Relaxed surfaces of Al7In5Si6Be6N24 (P1)

Miller indices refer to the conventional cell with roughly a = 8.2 Å, b = 12.3 Å, c = 5.0 Å, alpha = 90.0°, beta = 90.0°, gamma = 80.2°. A slab's termination, or an adsorbate's site, needn't be the most stable one. Unless it was free, the lattice is the bulk crystal's, which may come from another functional.

A (120) slab (14 Al, 12 Be, 10 In, 48 N and 12 Si atoms), relaxed in r2SCAN with the first 48 atoms held:
96
Lattice="4.9715 0 0 0.0183 18.6583 0 0 0 23.3777" pbc="T T F"
N 4.645 3.907 9.8
N 4.648 10.147 9.82
N 4.66 16.327 9.811
In 2.489 3.876 9.908
In 2.494 10.108 9.931
In 2.504 16.311 9.909
Si 2.513 0.763 10.035
Si 2.485 6.997 9.983
N 4.261 6.961 10.004
Si 2.533 13.208 10.028
N 4.256 0.711 10.194
N 4.274 13.157 10.177
Al 0.015 2.33 10.843
Be 0.038 5.452 10.778
N 1.797 5.647 10.824
Al 0.011 8.547 10.805
N 1.805 11.871 10.845
Be 0.051 17.862 10.819
N 1.802 18.071 10.837
N 1.886 2.122 10.917
N 1.889 8.338 10.916
Be 0.05 11.727 10.857
N 1.913 14.56 10.923
Al 0.031 14.738 10.887
N 4.377 5.251 12.455
Al 2.499 5.453 12.535
Be 2.52 8.593 12.546
N 4.277 8.805 12.519
N 4.381 17.6 12.463
Al 2.512 17.85 12.543
Be 2.521 2.342 12.556
N 4.275 2.526 12.551
N 4.402 11.627 12.591
Al 2.484 11.722 12.571
Be 2.496 14.731 12.595
N 4.337 14.798 12.659
N 1.773 3.834 13.186
N 1.778 10.077 13.181
N 1.788 16.241 13.203
Si 0.034 10.16 13.35
Si 0.031 3.88 13.352
Si 0.043 16.251 13.376
In 4.966 0.734 13.452
In 4.97 7.025 13.463
Al 4.961 13.207 13.508
N 2.154 0.781 13.58
N 2.157 7.028 13.586
N 1.924 13.246 13.592
N 4.33 11.395 7.226
N 4.153 2.611 7.315
N 4.18 14.949 7.333
N 4.346 17.711 7.262
N 4.331 5.447 7.414
Al 2.577 11.569 7.442
Al 2.586 17.84 7.449
Al 2.547 5.479 7.472
N 4.194 8.562 7.515
Be 2.61 2.434 7.572
Be 2.605 8.537 7.638
Be 2.635 14.805 7.582
N 1.718 3.868 7.825
N 1.742 16.247 7.839
N 1.732 9.992 7.85
Si 4.926 3.943 8.013
Si 4.935 9.997 8.029
Si 4.95 16.286 8.009
In 4.928 0.868 8.081
In 4.947 13.204 8.078
Al 4.907 7.027 8.19
N 2.112 0.834 8.256
N 1.879 7.045 8.271
N 2.129 13.223 8.252
N 4.604 3.92 15.118
N 4.613 10.136 15.12
N 4.62 16.347 15.137
In 2.461 3.928 15.279
In 2.47 10.142 15.278
N 4.235 13.146 15.307
Si 2.43 13.186 15.325
In 2.477 16.358 15.304
Si 2.447 0.741 15.382
Si 2.452 6.971 15.386
N 4.211 0.694 15.532
N 4.217 6.928 15.538
Be 0.154 11.707 15.726
Be 0.139 5.492 15.791
Be 0.152 17.919 15.801
Al 0.091 2.277 15.93
Al 0.101 8.506 15.948
Al 0.114 14.69 15.889
N 1.846 2.151 16.143
N 1.679 5.638 16.059
N 1.69 11.859 16.053
N 1.692 18.073 16.066
N 1.855 8.376 16.16
N 1.869 14.573 16.162

A (010) slab (7 Al, 6 Be, 5 In, 24 N and 6 Si atoms), relaxed in r2SCAN with the first 16 atoms held:
48
Lattice="4.9715 0 0 0.0043 8.1587 0 0 0 25.7224" pbc="T T F"
Al 4.942 5.58 11.219
N 1.906 5.664 11.257
Al 2.466 3.841 11.467
N 4.384 3.782 11.544
Al 4.964 0.279 12.179
N 1.87 0.192 12.398
Si 2.471 6.724 12.556
N 4.247 6.71 12.595
N 1.759 2.983 12.997
Si 0.016 3.155 13.072
N 4.258 1.586 13.317
Be 2.501 1.441 13.475
N 1.783 6.24 14.071
Be 0.024 6.061 14.163
N 4.631 4.251 14.417
In 2.475 4.297 14.52
In 0.042 2.058 7.157
N 2.154 2.139 7.244
N 4.365 0.101 7.561
Al 2.606 0.412 7.676
N 1.908 4.965 8.264
Si 2.493 3.38 8.485
Al 0.139 4.98 8.493
N 4.25 3.377 8.625
N 1.775 7.682 9.011
Si 0.035 7.822 9.122
Be 2.479 6.121 9.454
N 4.319 6.256 9.531
N 1.804 2.854 10.011
Be 0.056 2.69 10.187
N 4.647 0.873 10.364
In 2.483 0.932 10.555
In 4.954 0.858 15.205
N 2.148 0.97 15.237
N 4.365 7.004 15.499
Al 2.487 7.247 15.489
N 1.86 3.64 16.433
Al 4.956 3.758 16.37
Si 2.48 2.027 16.693
N 4.223 2.085 16.799
N 1.725 6.418 17.038
Si 4.93 6.525 17.144
Be 2.574 4.973 17.188
N 4.166 5.035 17.377
Be 0.103 1.147 17.937
N 1.674 1.445 18.069
N 4.578 7.764 18.307
In 2.505 7.786 18.525

A (110) slab (14 Al, 12 Be, 10 In, 48 N and 12 Si atoms), relaxed in r2SCAN with the first 48 atoms held:
96
Lattice="4.9715 0 0 0.0139 13.5181 0 0 0 29.8032" pbc="T T F"
Si 2.485 1.944 11.481
N 4.261 1.903 11.486
Be 0.038 0.211 11.609
N 1.797 0.373 11.727
Be 2.535 10.172 12.03
N 4.289 10.343 12.097
In 0.009 8.342 12.226
N 2.168 8.335 12.362
In 2.494 4.828 12.649
N 4.648 4.907 12.563
Al 0.011 3.049 12.844
N 1.889 2.814 12.864
N 4.391 12.889 13.073
N 1.787 11.299 13.193
Al 2.513 13.044 13.226
Si 0.045 11.276 13.363
Si 2.533 7.643 13.95
Be 0.05 5.956 14.134
N 4.274 7.538 14.068
N 1.805 6.093 14.18
Be 2.52 2.411 14.464
N 4.277 2.617 14.523
In 4.97 0.609 14.695
N 2.157 0.564 14.81
N 4.66 10.599 14.97
In 2.504 10.545 15.054
N 1.913 8.538 15.303
Al 0.031 8.716 15.339
N 1.778 3.529 15.629
N 4.402 5.186 15.691
Al 2.484 5.282 15.71
Si 0.034 3.539 15.816
Si 2.531 13.36 16.386
Be 0.051 11.617 16.498
N 4.275 13.25 16.512
N 1.802 11.804 16.596
Be 2.496 8.042 16.908
N 4.337 8.079 16.994
N 1.924 6.285 17.246
Al 4.961 6.282 17.153
N 4.649 2.827 17.398
In 2.494 2.757 17.486
N 1.89 0.747 17.729
Al 0.019 0.967 17.742
N 4.381 10.734 17.908
N 1.788 9.194 18.059
Al 2.512 10.933 18.08
Si 0.043 9.136 18.221
N 4.173 12.491 7.309
In 0.031 10.611 7.407
Be 2.61 12.203 7.499
N 2.113 10.611 7.611
N 1.742 13.467 8.294
N 4.34 1.537 8.517
Si 4.958 13.443 8.486
Al 2.558 1.549 8.588
Si 2.471 9.682 9.044
N 4.24 9.609 9.178
N 1.716 8.178 9.27
Be 0.117 8.168 9.466
Al 4.921 2.682 9.843
N 4.21 4.358 9.826
N 1.889 2.665 9.94
Be 2.615 4.289 9.948
N 4.675 12.706 10.133
In 2.502 12.593 10.196
Al 0.028 10.848 10.439
N 1.902 10.601 10.467
N 4.375 7.095 10.589
Al 2.492 7.256 10.634
N 1.764 5.506 10.734
Si 0.006 5.461 10.854
Si 2.472 5.633 18.791
N 4.249 5.569 18.8
Be 0.031 3.875 18.997
N 1.789 4.052 19.039
Be 2.544 0.253 19.309
N 4.289 0.513 19.413
In 0.025 12.039 19.467
N 2.197 12.029 19.665
Al 0.12 6.741 19.928
N 4.632 8.555 19.896
In 2.486 8.502 20.038
N 1.878 6.507 20.145
Al 2.599 3.071 20.313
N 4.377 3.088 20.428
N 1.752 1.471 20.563
Si 4.968 1.507 20.699
Be 0.166 9.747 21.092
Si 2.497 11.272 21.298
N 1.707 9.793 21.414
N 4.252 11.155 21.4
N 4.614 0.713 22.251
In 2.51 0.707 22.392
Al 0.125 12.458 22.375
N 1.887 12.266 22.59

A (100) slab (14 Al, 12 Be, 10 In, 48 N and 12 Si atoms), relaxed in r2SCAN with the first 32 atoms held:
96
Lattice="4.9715 0 0 0.0096 12.2668 0 0 0 28.8965" pbc="T T F"
N 1.783 1.544 12.548
N 1.918 10.336 12.602
Si 0.041 1.424 12.671
Be 0.048 4.44 12.719
Al 4.966 7.422 12.749
Al 0.036 10.457 12.737
N 1.929 7.37 12.825
N 1.807 4.499 12.911
N 4.386 2.893 13.397
Al 2.508 2.927 13.612
Si 2.495 5.909 13.647
N 4.27 5.873 13.626
Be 2.501 8.982 13.598
In 2.509 12.098 13.596
N 4.665 12.191 13.56
N 4.342 8.961 13.688
N 1.793 9.225 15.208
N 1.898 5.786 15.276
Si 0.048 9.081 15.304
In 0.008 2.925 15.437
Al 0.021 5.987 15.399
Be 0.056 12.102 15.394
N 2.167 2.82 15.502
N 1.807 12.193 15.584
N 4.386 10.552 16.003
Si 2.527 1.302 16.34
Be 2.529 4.511 16.323
In 2.503 7.533 16.3
N 4.658 7.648 16.278
Al 2.517 10.61 16.259
N 4.27 1.139 16.376
N 4.286 4.641 16.492
N 1.83 7.052 7.18
N 1.763 10.681 7.233
In 0.061 4.322 7.413
N 1.71 1.375 7.533
Al 0.128 7.364 7.512
Si 0.155 10.575 7.475
N 2.14 4.264 7.608
Be 0.133 1.267 7.698
N 4.502 9.066 7.791
N 4.352 12.01 7.933
In 2.428 8.846 8.004
Al 2.484 12.111 8.105
Be 2.468 5.864 8.171
N 4.237 2.561 8.339
Si 2.465 2.701 8.262
N 4.244 6.038 8.457
N 1.894 2.608 9.948
N 1.762 6.122 9.935
In 0.034 12.02 10.048
Al 0.028 2.818 10.078
Si 0.04 6.001 10.054
N 2.189 11.932 10.105
N 1.798 9.041 10.183
Be 0.123 8.919 10.408
Be 2.521 1.331 10.929
In 2.482 4.384 10.897
N 4.637 4.506 10.904
N 4.404 7.429 10.924
Si 2.522 10.419 10.943
Al 2.477 7.485 10.967
N 4.279 10.257 11.008
N 4.282 1.429 11.098
N 1.783 4.71 17.93
N 1.903 1.205 17.985
Al 0.018 1.394 18.105
Si 0.027 4.601 18.078
In 0.018 10.621 18.07
Be 0.053 7.55 18.185
N 2.185 10.537 18.182
N 1.819 7.649 18.296
N 4.632 3.076 18.821
In 2.493 2.993 18.93
N 4.428 6.003 18.951
Al 2.529 6.08 18.97
N 4.296 8.88 19.038
Si 2.566 9.027 19.022
Be 2.583 12.157 18.958
N 4.31 0.043 19.185
N 1.798 0.102 20.679
N 1.92 8.892 20.676
Si 0.035 0.025 20.81
N 1.937 5.966 20.847
Al 0.025 8.971 20.839
Al 4.969 6.038 20.87
N 1.801 3.1 21.169
Be 0.079 2.978 21.26
Be 2.723 7.485 21.295
Al 2.662 1.518 21.445
Si 2.673 4.538 21.409
N 4.682 10.735 21.546
N 4.428 1.45 21.594
N 4.293 4.429 21.566
N 4.256 7.524 21.611
In 2.588 10.629 21.623
